Relaxed point defects in Zr3TiN4 (R-3m)

Each is one defect in a periodic cell, named by the atoms that it adds and removes. Nearby atoms may have rearranged, and its site needn't be the most stable one. Unless it was free, the lattice is the bulk crystal's, which may come from another functional.

One interstitial Be atom (BeN36Ti9Zr27), relaxed in r2SCAN with the lattice free:
73
Lattice="-4.8015 -8.3081 -0.0031 -9.603 0 0 4.8015 -0.927 -10.4221" pbc="T T T"
Zr -1.599 -6.451 -10.413
Zr 1.602 -6.451 -10.413
N -6.397 -7.381 -9.079
N -3.203 -7.381 -9.079
N 0.002 -7.369 -9.092
N -4.8 -4.661 -9.12
N -1.582 -4.615 -9.087
N 1.585 -4.615 -9.087
N -3.161 -1.814 -9.114
N 0.002 -1.834 -9.068
N 3.165 -1.814 -9.114
Zr -4.8 -2.77 -8.011
Zr -8.021 -8.295 -7.748
Zr -4.8 -8.297 -7.714
Zr -1.579 -8.295 -7.748
Zr -6.407 -5.516 -7.747
Zr -3.193 -5.516 -7.747
Zr 0.002 -5.534 -7.718
Zr -1.601 -2.779 -7.747
Zr 1.604 -2.779 -7.747
N -7.992 -6.456 -6.405
N -4.8 -6.487 -6.418
N -1.608 -6.456 -6.405
N 0.002 -3.678 -6.399
N -6.247 -3.594 -6.36
N -3.353 -3.594 -6.36
N -4.8 -1.098 -6.362
N -1.568 -0.895 -6.42
N 1.571 -0.895 -6.42
Be -4.8 -2.752 -5.702
Ti -6.414 -7.366 -5.213
Ti -3.186 -7.366 -5.213
Ti -9.601 -7.335 -5.206
Ti -8.026 -4.622 -5.222
Ti -1.573 -4.622 -5.222
Ti 0.002 -1.844 -5.2
Ti -4.8 -4.938 -5.138
Ti -6.699 -1.673 -5.147
Ti -2.901 -1.673 -5.147
N -4.8 -2.766 -4.064
N -11.215 -8.285 -4.026
N -7.987 -8.285 -4.026
N -4.8 -8.304 -4.002
N -9.601 -5.535 -4.039
N -6.41 -5.546 -4.015
N -3.19 -5.546 -4.015
N -8.021 -2.755 -4.016
N -1.578 -2.755 -4.016
Zr -11.213 -6.46 -2.713
Zr -7.99 -6.46 -2.713
Zr -4.8 -6.464 -2.667
Zr -9.601 -3.679 -2.725
Zr -6.407 -3.684 -2.683
Zr -3.193 -3.684 -2.683
Zr -8 -0.906 -2.664
Zr -4.8 -0.903 -2.693
Zr -1.599 -0.906 -2.664
N -9.601 -7.374 -1.366
N -11.204 -4.613 -1.366
N -7.998 -4.613 -1.366
N -4.8 -4.606 -1.358
N -9.601 -1.843 -1.361
N -6.394 -1.839 -1.363
N -3.205 -1.839 -1.363
N -12.794 -7.362 -1.334
N -6.409 -7.362 -1.334
Zr -4.8 -8.294 -0.024
Zr -9.601 -5.52 -0.017
Zr -7.996 -2.766 -0.015
Zr -4.8 -2.753 -0.016
Zr -1.604 -2.766 -0.015
Zr -6.399 0 -0.005
Zr -3.201 0 -0.005
